Relaxed structures: F-43m GaAs(110) on Fd-3m La2Hf2O7(110)

4 cells of GaAs(110) on 1 of La2Hf2O7(110), with [1-10] along [1-10]; the film is strained by −5.0% and −5.0% in the plane and +3.3% along its normal. The learned potential PET-MAD placed the film on the substrate, for up to three pairs of terminations. DFT then relaxed up to 6 Å on each side of the interface, with the rest of the substrate held and the rest of the film rigid, and the same atoms of each slab alone.

The strained slab of F-43m GaAs(110) alone (48 As and 48 Ga atoms), relaxed in r2SCAN+rVV10:
96
Lattice="7.5917 0 0 0 10.7363 0 0 0 38.4" pbc="T T F"
As 0.019 0.633 7.544
As 3.815 0.633 7.544
As 0.019 6.001 7.544
As 3.815 6.001 7.544
Ga 1.917 1.851 8.268
Ga 5.713 1.851 8.268
Ga 1.917 7.219 8.268
Ga 5.713 7.219 8.268
Ga 0.02 4.981 9.795
Ga 3.816 4.981 9.795
Ga 0.02 10.35 9.795
Ga 3.816 10.35 9.795
As 1.918 3.54 9.956
As 5.714 3.54 9.956
As 1.918 8.908 9.956
As 5.714 8.908 9.955
As 0.021 0.823 11.94
As 3.817 0.823 11.94
As 0.021 6.191 11.94
As 3.817 6.191 11.94
Ga 1.919 2.251 12.008
Ga 5.715 2.252 12.008
Ga 1.919 7.62 12.008
Ga 5.715 7.62 12.008
As 1.92 3.538 14.041
As 5.716 3.538 14.041
Ga 0.022 4.954 14.041
Ga 3.818 4.954 14.041
As 1.92 8.906 14.041
As 5.716 8.906 14.041
Ga 0.022 10.322 14.041
Ga 3.818 10.322 14.041
As 0.022 0.854 16.104
As 3.818 0.854 16.104
Ga 1.92 2.27 16.104
Ga 5.716 2.27 16.104
As 0.022 6.222 16.104
As 3.818 6.222 16.104
Ga 1.92 7.638 16.104
Ga 5.716 7.638 16.104
As 1.92 3.538 18.167
As 5.716 3.538 18.167
Ga 0.022 4.954 18.167
Ga 3.818 4.954 18.167
As 1.92 8.906 18.167
As 5.716 8.906 18.167
Ga 0.022 10.322 18.167
Ga 3.818 10.322 18.167
As 0.022 0.854 20.23
As 3.818 0.854 20.23
Ga 1.92 2.27 20.23
Ga 5.716 2.27 20.23
As 0.022 6.222 20.23
As 3.818 6.222 20.23
Ga 1.92 7.638 20.23
Ga 5.716 7.638 20.23
As 1.92 3.538 22.294
As 5.716 3.538 22.294
Ga 0.022 4.954 22.294
Ga 3.818 4.954 22.294
As 1.92 8.906 22.294
As 5.716 8.906 22.294
Ga 0.022 10.322 22.294
Ga 3.818 10.322 22.294
As 0.022 0.854 24.357
As 3.818 0.854 24.357
Ga 1.92 2.27 24.357
Ga 5.716 2.27 24.357
As 0.022 6.222 24.357
As 3.818 6.222 24.357
Ga 1.92 7.638 24.357
Ga 5.716 7.638 24.357
As 1.922 3.508 26.445
As 5.717 3.508 26.445
Ga 0.024 4.932 26.388
Ga 3.82 4.932 26.388
As 1.922 8.876 26.445
As 5.717 8.876 26.445
Ga 0.024 10.3 26.388
Ga 3.82 10.3 26.388
As 0.025 0.852 28.432
As 3.821 0.852 28.432
As 0.025 6.221 28.432
As 3.821 6.221 28.432
Ga 1.924 2.286 28.59
Ga 5.72 2.286 28.59
Ga 1.924 7.654 28.59
Ga 5.72 7.654 28.59
Ga 0.017 4.529 30.119
Ga 3.813 4.529 30.119
Ga 0.017 9.897 30.119
Ga 3.813 9.897 30.119
As 1.916 3.313 30.837
As 5.712 3.313 30.837
As 1.916 8.681 30.837
As 5.712 8.681 30.837
